Relaxed structures from a DFT study of the gas-phase reaction Si(CH3)2(N(CH3)2)2 + SiF(OSiH3)3 → SiF(CH3)2(N(CH3)2) + Si(OSiH3)3(N(CH3)2); second reactant: a molecular model of a fluoride, surface modeled: silica

They can include metastable forms and fragments. Learned potentials proposed many of the starting structures.

A free molecule (4 C, 1 F, 12 H, 1 N and 1 Si atoms, singlet), relaxed in ωB97X-D3(BJ):
19
pbc="F F F"
C -0.797 -1.707 -0.871
H -1.687 -1.139 -1.175
H -1.138 -2.561 -0.257
H -0.328 -2.118 -1.786
N 0.117 -0.869 -0.117
C 1.294 -1.588 0.335
H 1.952 -0.932 0.923
H 1.885 -1.994 -0.509
H 1.006 -2.438 0.981
Si 0.078 0.838 -0.216
C 1.003 1.599 1.206
H 0.881 2.694 1.178
H 2.082 1.39 1.156
H 0.623 1.236 2.173
C -1.674 1.447 -0.346
H -1.683 2.548 -0.309
H -2.293 1.07 0.483
H -2.145 1.149 -1.295
F 0.824 1.376 -1.555
